Relaxed surfaces of SrCaFeNbO6 (Cc)

Miller indices refer to the conventional cell with roughly a = 11.1 Å, b = 11.1 Å, c = 7.9 Å, beta = 90.2°. A slab's termination, or an adsorbate's site, needn't be the most stable one. Unless it was free, the lattice is the bulk crystal's, which may come from another functional.

A (001) slab (8 Ca, 8 Fe, 8 Nb, 48 O and 8 Sr atoms, net moment 1.4 μB), relaxed in r2SCAN with the first 40 atoms held:
80
Lattice="7.8529 0 0 -0.0397 7.8528 0 0 0 31.618" pbc="T T F"
Sr 0.001 7.85 11.946
O 5.409 1.667 12.12
Ca 0.067 4.158 12.065
O 2.054 6.208 12.095
O 5.471 6.329 12.05
O 2.178 1.816 12.16
Sr 3.727 4.188 12.231
O 6.065 3.926 13.715
O 7.739 1.743 13.815
O 1.593 3.971 13.808
Nb 5.777 2.008 13.941
O 7.696 6.156 13.896
Fe 1.89 6.017 14.025
Fe 5.727 6.058 14.007
Nb 1.904 2.033 14.051
O 3.831 5.752 14.317
O 2.091 0.135 14.378
O 3.842 2.356 14.376
O 5.581 0.166 14.558
Ca 7.802 4.2 15.602
Sr -0.029 7.805 15.897
O 1.519 2.342 16.001
O 1.623 5.761 16.046
Ca 3.663 7.758 16.016
O 6.18 2.428 16.071
O 6.015 5.659 16.111
Sr 3.652 4.098 16.182
O 3.925 1.76 17.666
O 1.704 0.118 17.847
O 6.116 0.097 17.766
O 3.857 6.233 17.759
Nb 5.842 2.058 17.892
Fe 1.792 2.088 17.958
Fe 1.813 5.926 17.976
Nb 5.797 5.931 18.001
O 2.088 3.985 18.268
O 5.484 3.991 18.327
O 7.696 5.754 18.329
O 7.683 2.264 18.509
Ca 3.66 0.023 19.553
Sr 0.258 0.132 8.134
O 1.543 2.343 8.205
O 6.156 2.418 8.173
O 6.113 5.617 8.194
O 1.578 5.776 8.324
Sr 3.591 4.031 8.367
Ca 0.025 4.037 8.612
O 6.204 0.113 9.863
O 3.876 1.899 9.901
Nb 5.795 2.067 9.932
O 3.844 6.147 9.902
Fe 1.862 2.058 10.035
Nb 5.757 6 9.98
O 1.647 0.054 10.068
Fe 1.835 5.993 10.099
O 5.517 4.012 10.375
O 2.026 4.084 10.367
O 7.689 2.348 10.538
O 7.682 5.719 10.45
Ca 3.703 0.036 11.586
Sr 7.824 0.013 19.822
O 5.473 6.328 19.938
O 2.043 6.259 20.048
O 5.419 1.534 20.094
O 2.226 1.762 20.079
Ca 0.039 4.178 20.08
Sr 3.741 4.326 20.169
O 7.761 2.071 21.505
O 5.826 3.98 21.728
Nb 1.879 2.08 21.841
Nb 5.816 2.094 21.841
O 1.781 4.019 21.848
O 7.694 6.128 21.755
Fe 5.798 5.975 21.881
Fe 1.746 6.114 21.905
O 3.787 2.136 22.343
O 3.87 6.206 22.29
O 1.814 0.311 22.632
O 5.914 0.777 23.136
Ca 3.864 0.128 23.524

A (111) slab (8 Ca, 8 Fe, 8 Nb, 48 O and 8 Sr atoms), relaxed in r2SCAN with the first 32 atoms held:
80
Lattice="7.8529 0 0 -0.0543 11.1506 0 0 0 26.273" pbc="T T F"
O 0.192 3.038 11.277
Sr 4.223 0.095 11.62
Fe 6.083 2.772 11.791
O 0.124 8.174 11.774
Fe 2.094 8.322 11.765
Fe 5.931 8.363 11.782
O 3.989 8.757 11.763
Nb 2.033 2.746 11.859
Sr 7.819 5.596 11.949
Ca 0.019 10.763 11.956
Ca 4.215 5.359 12.129
O 3.95 2.796 12.229
O 1.694 1.195 12.881
O 6.356 1.206 12.991
O 2.349 6.743 12.953
O 5.767 6.861 13.008
O 1.759 4.04 13.336
O 6.171 4.083 13.265
O 6.228 9.653 13.384
O 1.755 9.619 13.482
O 4.033 0.044 14.128
Sr 4.094 8.382 14.344
O 0.139 5.989 14.496
Ca 7.754 8.286 14.481
Nb 5.971 0.041 14.587
O 3.978 5.247 14.559
Nb 2.038 5.632 14.601
Fe 6.022 5.617 14.623
Ca 4.172 2.936 14.708
Nb 2.043 11.132 14.682
Sr 0.012 2.818 14.759
O 0.136 0.079 14.958
O 6.175 4.011 7.973
O 2.056 9.491 8.028
O 5.933 9.578 8.045
O 1.926 4.006 8.127
O 4.04 5.828 8.53
O 0.259 0.482 8.652
Sr 4.124 2.723 8.757
O 3.954 0.226 8.856
Ca 0.078 2.724 9.021
Ca 4.131 8.523 9.035
Nb 2.008 11.015 9.001
Fe 6.062 11.069 9.044
Nb 5.949 5.486 9.063
O 0.105 5.82 9.141
Nb 2.162 5.527 9.153
Sr -0.007 8.439 9.167
O 5.818 7.251 10.017
O 2.217 7.36 9.951
O 5.911 1.7 10.101
O 2.265 1.841 10.136
O 5.683 4.508 10.585
O 6.197 10.044 10.643
O 2.441 4.649 10.739
O 1.845 10.174 10.651
O 2.289 1.767 15.477
O 5.8 1.664 15.628
O 5.862 7.294 15.661
O 2.289 7.355 15.677
O 5.678 10.041 16.15
O 6.156 4.421 16.162
O 1.856 4.603 16.163
O 2.367 10.102 16.184
Fe 2.164 2.52 17.303
Fe 5.868 2.613 17.336
O 3.993 3.155 17.334
Fe 6.155 8.164 17.285
O 0.159 2.803 17.385
Sr 4.179 5.553 17.355
Nb 2.025 8.163 17.394
O 0.187 8.823 17.367
Ca 0.006 5.175 17.525
Sr 0.049 0.213 17.669
Ca 4.028 11.035 17.745
O 3.692 8.69 18.018
O 1.819 6.571 18.226
O 2.231 1 18.279
O 6.188 6.681 18.273
O 5.828 1.134 18.379

A (110) slab (8 Ca, 8 Fe, 8 Nb, 48 O and 8 Sr atoms), relaxed in r2SCAN with the first 36 atoms held:
80
Lattice="7.8529 0 0 -0.0147 7.902 0 0 0 31.2298" pbc="T T F"
O 4.033 2.425 13.229
O 1.694 4.12 13.154
O 6.356 4.051 13.24
O 0.192 6.559 13.313
Nb 2.033 5.942 13.521
Fe 6.083 6.008 13.491
Nb 2.098 1.991 13.578
Nb 5.971 2.101 13.553
O 5.697 0.21 13.773
O 0.136 1.866 13.843
O 3.95 5.716 13.819
O 2.465 0.171 13.922
O 5.784 2.432 15.45
O 2.294 2.612 15.419
O 1.759 5.82 15.481
O 6.171 5.901 15.461
Sr 7.834 0 15.592
Sr 0.012 3.951 15.63
Ca 4.215 7.607 15.553
Ca 4.172 4.07 15.677
O 2.364 0.107 17.113
O 5.782 0.152 17.234
O 3.978 5.816 17.199
O 0.139 1.953 17.283
Fe 2.108 2.064 17.381
Fe 5.946 2.082 17.422
Fe 6.022 6.033 17.506
Nb 2.038 6.059 17.5
O 4.004 2.375 17.686
O 6.212 4.103 17.674
O 0.139 6.387 17.677
O 1.82 4.169 17.776
Ca 0.034 3.663 19.236
Ca 7.768 0.126 19.284
Sr 4.109 0.291 19.254
Sr 4.183 4.242 19.337
Ca 4.12 0.164 8.238
O 3.973 6.014 9.128
O 2.062 7.883 9.149
O 6.001 0.038 9.349
O 4.044 1.971 9.53
O 0.124 2.084 9.539
Fe 6.088 2.158 9.645
Fe 2.029 2.093 9.662
Nb 2.09 6.02 9.731
O 6.027 4.077 9.782
Fe 6.01 6.008 9.76
O 2.08 4.105 9.899
O 0.161 6.017 9.927
Ca 0.002 0.187 11.107
Ca 0.051 3.869 11.253
Sr 4.165 4.117 11.421
O 2.463 6.362 11.543
Sr 4.17 0.278 11.574
O 1.883 1.71 11.639
O 6.206 1.851 11.572
O 5.688 6.247 11.585
O 5.753 6.335 19.448
O 2.335 6.417 19.37
O 1.805 1.827 19.48
O 6.231 1.876 19.465
O 6.306 4.092 21.014
O 1.617 4.166 20.993
O 4.025 2.472 21.129
O 0.126 6.553 21.083
Fe 6.013 5.974 21.288
Nb 2.035 6.005 21.428
Nb 2.086 2.014 21.457
Nb 5.922 2.018 21.468
O 3.934 5.653 21.471
O 5.743 0.169 21.593
O 2.344 0.182 21.695
O 0.097 1.849 21.703
Sr 0.053 3.991 23.132
Ca 4.174 4.116 23.118
O 6.182 5.773 23.111
O 2.259 2.745 23.199
Sr 7.721 7.697 23.194
O 5.855 2.569 23.292
O 1.652 5.872 23.26

A (110) slab (8 Ca, 8 Fe, 8 Nb, 48 O and 8 Sr atoms, net moment 0.1 μB), relaxed in r2SCAN with the first 36 atoms held:
80
Lattice="7.8529 0 0 -0.0147 7.902 0 0 0 31.2298" pbc="T T F"
O 4.033 2.425 13.229
O 1.694 4.12 13.154
O 6.356 4.051 13.24
O 0.192 6.559 13.313
Nb 2.033 5.942 13.521
Fe 6.083 6.008 13.491
Nb 2.098 1.991 13.578
Nb 5.971 2.101 13.553
O 5.697 0.21 13.773
O 0.136 1.866 13.843
O 3.95 5.716 13.819
O 2.465 0.171 13.922
O 5.784 2.432 15.45
O 2.294 2.612 15.419
O 1.759 5.82 15.481
O 6.171 5.901 15.461
Sr 7.834 0 15.592
Sr 0.012 3.951 15.63
Ca 4.215 7.607 15.553
Ca 4.172 4.07 15.677
O 2.364 0.107 17.113
O 5.782 0.152 17.234
O 3.978 5.816 17.199
O 0.139 1.953 17.283
Fe 2.108 2.064 17.381
Fe 5.946 2.082 17.422
Fe 6.022 6.033 17.506
Nb 2.038 6.059 17.5
O 4.004 2.375 17.686
O 6.212 4.103 17.674
O 0.139 6.387 17.677
O 1.82 4.169 17.776
Ca 0.034 3.663 19.236
Ca 7.768 0.126 19.284
Sr 4.109 0.291 19.254
Sr 4.183 4.242 19.337
Ca 4.136 0.142 8.231
O 2.048 7.832 9.033
O 3.999 6.019 9.188
O 6.017 0.04 9.352
O 4.03 1.941 9.536
O 0.136 2.065 9.551
Fe 6.102 2.133 9.646
Fe 2.031 2.082 9.658
Nb 2.082 6.024 9.728
O 6.034 4.059 9.78
Fe 6.012 6.002 9.768
O 2.082 4.105 9.863
O 0.159 6.011 9.962
Ca 7.844 0.169 11.161
Ca 0.052 3.864 11.248
Sr 4.166 4.11 11.404
O 2.442 6.387 11.54
Sr 4.175 0.27 11.58
O 1.887 1.701 11.635
O 6.206 1.845 11.575
O 5.695 6.246 11.592
O 5.752 6.335 19.447
O 2.334 6.418 19.37
O 1.805 1.827 19.479
O 6.231 1.874 19.462
O 6.309 4.087 21.012
O 1.621 4.167 20.992
O 4.024 2.472 21.128
O 0.124 6.547 21.085
Fe 6.01 5.975 21.288
Nb 2.036 6.006 21.428
Nb 2.085 2.014 21.457
Nb 5.922 2.023 21.466
O 3.939 5.654 21.471
O 5.745 0.173 21.591
O 2.343 0.181 21.692
O 0.099 1.849 21.703
Sr 0.053 3.993 23.13
Ca 4.175 4.117 23.12
O 6.181 5.773 23.113
O 2.26 2.746 23.198
Sr 7.716 7.698 23.193
O 5.855 2.569 23.292
O 1.655 5.872 23.259

A (112) slab (12 Ca, 12 Fe, 12 Nb, 72 O and 12 Sr atoms), relaxed in r2SCAN with the first 42 atoms held:
120
Lattice="7.8529 0 0 -0.094 17.5944 0 0 0 25.9252" pbc="T T F"
O 2.351 6.296 11.172
O 5.747 6.275 11.227
Ca 4.172 1.893 11.545
Sr 0.012 1.798 11.63
Sr 7.78 10.561 11.613
O 6.188 14.863 11.691
O 0.152 7.921 11.784
O 1.716 14.861 11.795
Ca 4.175 10.393 11.858
O 3.939 16.561 11.909
O 2.31 11.966 12.202
O 5.727 12.095 12.217
Nb 5.877 16.704 12.345
O 6.212 3.691 12.415
O 1.82 3.811 12.403
Nb 1.993 7.828 12.429
Fe 6.043 7.831 12.356
Nb 2.003 16.677 12.454
O 2.294 1.005 12.73
O 0.042 16.857 12.685
O 3.91 7.993 12.764
O 5.784 0.952 12.905
Sr 4.183 5.238 13.041
Sr 4.054 13.961 13.003
Ca 7.714 13.913 13.165
O 6.131 9.541 13.34
O 1.719 9.524 13.421
Ca 0.034 4.886 13.512
O 1.655 6.68 13.889
O 0.1 11.739 13.905
O 4.004 2.922 13.963
O 6.316 6.725 13.99
Fe 2.108 2.51 14.103
Fe 5.946 2.555 14.105
Nb 1.998 11.433 14.118
Fe 5.982 11.427 14.143
O 5.603 16.048 14.132
O 0.139 2.373 14.158
O 3.938 11.055 14.199
O 2.371 16.163 14.234
O 2.312 13.312 14.698
O 5.708 13.291 14.754
O 2.347 2.002 7.318
O 5.761 11.202 7.888
O 2.228 11.163 8.013
Sr 0.092 3.623 8.087
O 6.294 7.815 8.144
Sr 0.081 12.348 8.157
O 0.017 0.911 8.344
Ca 3.979 12.541 8.26
Ca 4.088 3.258 8.435
O 1.658 7.747 8.382
O 5.775 4.759 8.606
O 3.984 9.166 8.587
O 2.331 4.712 8.7
O 4.106 0.628 8.837
Nb 1.928 0.961 8.773
Nb 5.924 9.509 8.754
Nb 2.046 9.463 8.904
O 1.929 14.084 8.944
O 6.033 14.089 8.911
Fe 6.032 0.78 9.05
Sr 4.113 6.682 8.996
O 0.062 9.955 9.094
Sr 3.925 15.687 9.584
Ca 7.731 6.939 9.689
O 6.038 2.393 9.888
Ca 0.053 15.375 9.878
O 1.905 2.336 10.014
O 1.752 17.034 10.061
O 0.138 4.61 10.304
O 3.972 13.177 10.436
O 6.267 17.115 10.357
Nb 2.063 4.496 10.625
Fe 5.994 4.454 10.613
O 5.753 9.335 10.612
O 0.064 12.862 10.586
O 3.977 4.012 10.688
Fe 2.005 13.241 10.698
Fe 5.942 13.237 10.657
O 2.31 9.349 10.763
Ca 4.22 8.726 15.005
O 6.269 4.258 15.069
Sr -0.023 8.604 15.097
Sr -0.061 17.372 15.21
O 1.843 4.204 15.311
O 0.134 14.825 15.375
O 4.056 6.013 15.476
Ca 4.071 17.133 15.526
O 2.313 1.265 15.679
O 5.758 1.559 15.817
O 6.114 10.676 15.952
O 1.817 10.848 15.969
Nb 2.118 6.034 16.117
Nb 6.007 5.966 16.06
O 0.124 6.173 16.15
Fe 6.032 14.669 16.126
O 2.231 8.059 16.24
Nb 1.956 14.767 16.192
O 3.863 14.89 16.156
O 5.824 7.913 16.526
Ca 0.031 3.327 16.663
Sr 3.994 3.421 16.702
Sr 4.103 12.329 16.705
O 6.005 16.514 16.768
Ca -0.033 12.084 16.941
O 1.741 16.541 16.988
Fe 6.004 0.592 17.449
Fe 2.079 9.549 17.351
Fe 5.96 9.543 17.427
O 6.149 13.43 17.44
O 1.777 13.452 17.422
Nb 2.099 0.927 17.52
O 5.87 4.89 17.51
O 0.008 1.029 17.559
O 3.978 9.884 17.641
O 2.513 5.463 17.709
O 0.095 9.723 17.739
O 4.017 0.76 17.817
O 1.963 2.675 17.973

A (100) slab (8 Ca, 8 Fe, 8 Nb, 48 O and 8 Sr atoms), relaxed in r2SCAN with the first 32 atoms held:
80
Lattice="7.902 0 0 0 11.0776 0 0 0 26.2621" pbc="T T F"
O 4.054 2.732 11.3
O 0.103 8.346 11.3
Sr 4.235 5.48 11.574
Sr 0.284 5.597 11.574
Fe 6.012 2.744 11.668
Fe 2.061 8.334 11.668
Nb 2.104 2.784 11.797
Nb 6.055 8.293 11.797
Sr 0 0.027 11.917
Sr 3.951 11.051 11.917
O 0.214 2.823 12.148
O 4.165 8.254 12.148
O 2.432 4.38 12.942
O 6.383 6.697 12.942
O 5.904 1.285 12.995
O 1.953 9.792 12.995
O 2.435 1.571 13.267
O 6.386 9.507 13.267
O 5.724 4.016 13.412
O 1.773 7.061 13.412
Ca 7.613 2.598 14.445
Ca 3.662 8.48 14.445
Fe 2.086 0.059 14.543
O 0.156 0.31 14.53
O 0.181 4.997 14.544
O 4.132 6.08 14.544
O 4.107 10.767 14.53
Fe 6.037 11.018 14.543
Ca 4.077 2.544 14.567
Nb 2.002 5.498 14.56
Nb 5.953 5.579 14.56
Ca 0.126 8.534 14.567
O 5.983 3.664 8
O 2.032 7.414 8
O 1.974 1.725 8.076
O 5.925 9.353 8.076
O 4.201 0.46 8.848
O 0.25 10.618 8.848
Ca 3.954 3 8.86
Ca 0.049 3.071 8.911
O 4.017 5.431 8.938
O 0.066 5.646 8.939
Ca 4 8.007 8.91
Ca 0.003 8.077 8.86
Fe 6.014 5.201 8.966
Fe 2.063 5.877 8.966
Nb 2.027 0.163 9.064
Nb 5.978 10.914 9.064
O 6.615 1.48 10.017
O 2.664 9.598 10.017
O 1.893 3.836 10.151
O 5.844 7.242 10.151
O 1.883 1.038 10.696
O 6.246 4.323 10.654
O 2.295 6.755 10.654
O 5.834 10.039 10.696
O 2.664 3.998 15.597
O 6.615 7.079 15.597
O 5.801 1.608 15.717
O 1.85 9.469 15.717
O 2.363 1.229 16.223
O 5.899 4.46 16.179
O 1.948 6.617 16.179
O 6.314 9.849 16.223
O 0.069 2.84 16.99
O 4.02 8.238 16.99
Sr 0.292 0.092 17.248
Fe 2.148 2.993 17.167
Fe 6.099 8.085 17.167
Sr 4.243 10.985 17.248
Nb 6.045 2.56 17.311
Nb 2.094 8.518 17.311
Sr 3.969 5.506 17.472
Sr 0.018 5.572 17.472
O 4.233 2.908 17.677
O 0.281 8.17 17.677
O 1.96 4.382 18.296
O 5.91 6.695 18.296
O 6.237 1.096 18.377
O 2.286 9.982 18.377

A (11-1) slab (8 Ca, 8 Fe, 8 Nb, 48 O and 8 Sr atoms), relaxed in r2SCAN with the first 32 atoms held:
80
Lattice="7.8529 0 0 0.025 11.1301 0 0 0 26.5888" pbc="T T F"
O 0.139 0.205 11.82
Ca 7.794 8.628 11.948
Fe 2.108 0.215 11.968
Fe 5.946 0.198 12.009
O 3.95 5.316 12.02
Nb 2.033 5.686 11.968
Fe 6.083 5.754 11.993
Sr 4.134 8.766 12.044
Sr 0.012 2.786 12.058
Ca 4.172 2.838 12.175
O 0.192 6.27 12.256
O 4.004 0.219 12.403
O 1.759 4.216 13.271
O 6.171 4.288 13.314
O 1.795 9.636 13.275
O 6.268 9.734 13.309
O 6.212 1.453 13.614
O 1.82 1.427 13.732
O 5.683 7.046 13.678
O 2.451 6.913 13.756
Ca 0.034 0.039 14.41
O 3.978 3.001 14.485
Ca 4.215 5.432 14.583
Sr 7.819 5.613 14.819
Nb 2.083 8.446 14.796
Sr 4.183 0.378 14.89
Fe 6.022 2.939 14.856
Nb 2.038 2.961 14.87
O 0.121 8.17 14.896
Nb 5.956 8.541 14.856
O 4.018 8.999 14.855
O 0.139 3.069 15.227
O 6.123 4.288 7.838
O 1.971 4.217 7.873
O 1.857 7.063 8.231
O 2.271 1.255 8.325
O 5.84 1.343 8.312
Sr 4.063 5.664 8.32
O 6.206 7.135 8.409
Ca 0.084 5.497 8.674
Nb 2.094 2.887 9.125
Nb 5.984 2.996 9.137
O 4.045 8.484 9.155
Sr 0.04 0.208 9.281
Nb 2.127 8.397 9.435
Ca 4.104 0.387 9.509
O 0.129 2.704 9.452
O 4.043 3.321 9.475
Fe 6.011 8.401 9.508
O 0.148 8.819 9.55
O 5.79 10.057 10.433
O 2.347 10.221 10.356
O 1.658 4.722 10.478
O 6.397 4.574 10.571
O 5.757 1.755 10.939
O 2.318 1.925 11.048
O 5.923 7.448 11.079
O 2.221 7.509 11.087
O 2.434 4.689 15.911
O 6.348 10.235 15.935
O 1.677 10.338 15.946
O 5.79 4.526 16.273
O 2.141 2.069 16.631
O 2.335 7.668 16.641
O 5.912 1.848 16.68
O 5.745 7.61 16.655
Fe 5.251 5.947 17.337
Ca 7.772 3.176 17.396
Fe 2.228 5.881 17.352
Sr 4.081 3.06 17.55
Nb 1.888 0.087 17.572
Fe 6.305 0.16 17.557
O 3.787 0.28 17.645
O 0.465 5.615 17.733
Sr 0.031 8.26 17.847
Ca 4.148 9.052 17.866
O 0.224 0.922 18.105
O 3.783 5.481 18.332
O 1.933 9.716 18.633
O 6.093 9.838 18.623

A (010) slab (8 Ca, 8 Fe, 8 Nb, 48 O and 8 Sr atoms), relaxed in r2SCAN with the first 32 atoms held:
80
Lattice="7.902 0 0 0.0291 11.1336 0 0 0 26.6772" pbc="T T F"
Ca 0.126 2.65 11.729
Ca 3.662 2.527 11.783
Nb 2.119 5.446 11.94
O 0.229 5.798 11.9
O 0.132 10.516 11.917
Fe 2.09 10.885 11.929
O 4.165 0.231 12.008
O 4.068 4.95 11.992
Fe 6.026 5.318 11.98
Nb 6.084 11.013 11.969
Ca 7.628 8.094 12.126
Ca 4.091 8.217 12.18
O 5.837 9.426 13.124
O 1.773 1.495 13.202
O 6.573 3.801 13.239
O 2.45 6.916 13.153
O 5.918 6.645 13.438
O 2.396 9.755 13.483
O 6.383 1.025 13.565
O 1.88 4.221 13.568
O 4.132 2.627 14.182
O 0.17 8.18 14.414
Nb 5.953 2.643 14.683
Sr 0.014 5.567 14.697
Fe 2.1 8.193 14.665
Sr 0.313 10.79 14.666
Nb 2.002 2.643 14.764
Sr 3.965 5.567 14.751
Fe 6.051 8.193 14.783
Sr 4.264 10.79 14.782
O 4.121 8.18 15.034
O 0.181 2.627 15.265
O 6.137 9.62 7.995
O 6.267 6.519 8.062
O 2.214 4.193 8.18
O 2.05 9.831 8.193
O 7.903 2.46 8.791
O 3.98 7.899 8.751
Nb 5.999 8.07 9.002
Sr 4.208 5.253 9.101
Sr 0.26 5.371 9.107
Sr 0.038 10.969 9.11
Sr 4.086 11.066 9.144
O 4.332 2.467 9.223
Fe 1.927 2.723 9.152
Nb 2.182 8.374 9.286
Fe 6.151 2.673 9.405
O 0.241 8.096 9.479
O 2.023 1.036 10.287
O 2.337 6.462 10.271
O 6.35 4.226 10.388
O 5.814 9.772 10.497
O 6.417 1.358 10.744
O 5.763 7.072 10.779
O 2.621 9.335 10.789
O 1.861 3.758 10.854
O 2.308 0.892 15.796
O 5.848 4.278 15.845
O 1.963 6.59 15.802
O 6.301 9.796 16.078
O 5.576 1.457 16.168
O 2.703 3.629 16.23
O 2.035 9.419 16.279
O 6.429 7.043 16.582
Ca 0.254 8.425 17.214
Ca 3.741 8.142 17.3
Nb 6.043 5.296 17.441
Nb 2.152 0.035 17.483
O 0.177 4.961 17.48
Fe 1.969 5.739 17.464
O 4.173 5.771 17.521
Fe 5.971 11.096 17.475
O 4.003 10.513 17.773
O 0.367 10.775 17.791
Ca 4.282 2.566 17.969
Ca 7.834 2.594 18.179
O 2.182 1.644 18.435
O 1.866 7.285 18.393
O 6.088 1.246 18.701
O 5.945 4.005 18.748

A (310) slab (12 Ca, 12 Fe, 12 Nb, 72 O and 12 Sr atoms, net moment 0.1 μB), relaxed in r2SCAN with the first 49 atoms held:
120
Lattice="7.902 0 0 0.0146 17.524 0 0 0 27.5632" pbc="T T F"
O 2.432 4.479 11.625
Ca 3.662 8.844 11.747
O 5.823 13.247 11.676
Ca 0.126 8.933 11.846
Sr 0 0.025 12.036
O 2.382 13.011 12.103
Sr 3.965 17.499 12.053
O 5.724 4.283 12.186
O 0.117 14.738 12.327
O 4.132 6.6 12.604
O 5.904 1.561 12.658
O 1.872 10.212 12.693
Fe 2.075 14.843 12.68
O 2.435 1.918 12.825
Nb 2.002 6.053 12.804
Nb 5.953 6.13 12.778
Nb 6.07 14.846 12.815
O 0.181 5.573 12.948
O 6.333 10.658 12.891
O 4.18 14.92 13.161
O 6.573 7.867 13.418
Sr 4.249 12.108 13.497
Sr 0.298 12.218 13.46
O 1.967 16.648 13.475
Ca 7.613 3.266 13.616
Ca 4.077 3.254 13.749
O 6.401 16.463 13.823
O 1.88 7.689 13.92
O 4.068 9.414 14.111
O 0.156 1.124 14.423
O 2.622 5.051 14.361
O 6.398 13.696 14.408
Fe 2.086 0.89 14.516
Fe 6.026 9.543 14.456
O 4.107 0.536 14.621
Fe 6.037 0.778 14.553
Nb 2.119 9.622 14.565
O 5.831 5.497 14.654
O 1.787 14.19 14.738
O 0.229 9.771 14.886
O 2.447 11.499 15.144
O 5.823 2.743 15.195
Ca 3.677 15.864 15.266
Ca 0.14 15.954 15.365
O 2.382 2.507 15.622
Sr 0.014 7.046 15.555
Sr 3.965 6.995 15.572
O 5.738 11.304 15.705
O 0.117 4.234 15.846
O 1.601 0.271 7.817
O 6.73 6.993 8.136
O 6.406 0.219 8.454
Ca 7.899 1.854 8.48
O 2.091 6.245 8.619
O 3.941 16.224 8.838
O 6.021 14.327 8.868
Sr 3.886 4.566 9.135
Nb 5.829 16.158 9.143
O 1.765 3.237 9.204
Nb 1.998 16.732 9.207
O 6.324 3.466 9.33
Fe 2.217 7.822 9.422
O 0.296 15.927 9.373
Nb 5.989 7.86 9.498
Sr 0.211 5.17 9.642
O 4.163 7.716 9.678
O 1.982 9.589 10.053
O 6.494 9.555 10.141
Ca 7.856 13.872 10.248
Ca 4.007 13.775 10.427
O 1.916 0.601 10.484
O 4.04 2.434 10.66
O 2.518 15.407 10.849
O 6.611 6.787 10.92
O 0.167 11.695 10.891
Nb 2.116 2.621 11.007
Fe 5.939 2.751 11.043
Fe 2.07 11.227 11.029
O 4.147 11.218 10.968
Fe 6.111 11.255 11.121
O 5.838 16.123 11.069
O 0.159 2.556 11.309
O 1.746 7.253 11.298
Fe 2.117 4.313 16.03
O 5.909 8.499 16.079
O 4.146 13.644 16.152
O 1.908 17.258 16.176
O 6.243 0.211 16.44
O 2.486 8.919 16.372
Nb 2.003 13.12 16.4
Nb 5.965 13.141 16.4
Nb 6.111 4.237 16.478
O 0.175 12.558 16.485
O 4.082 4.29 16.69
O 6.612 14.934 16.809
Sr 4.182 1.548 17.021
Sr 0.272 1.626 17.036
O 2.062 6.006 17.063
Ca 7.539 10.406 17.166
Ca 4.153 10.456 17.372
O 1.833 14.732 17.351
O 5.982 6.035 17.465
O 4.077 16.502 17.645
O 6.284 3.125 17.897
Fe 2.003 7.736 17.853
Fe 6.146 7.985 17.943
O 0.203 8.147 17.881
O 2.664 12.115 17.897
Fe 6.042 16.465 17.853
O 5.886 12.655 18.184
O 0.128 16.832 18.207
Nb 2.081 16.821 18.24
Ca 4.018 5.516 18.53
O 5.874 9.643 18.534
O 2.299 1.093 18.586
O 3.695 7.654 18.55
Sr 3.967 14.224 18.929
Sr 0.02 14.428 19.06
O 5.913 15.578 19.404
O 2.178 15.695 19.732
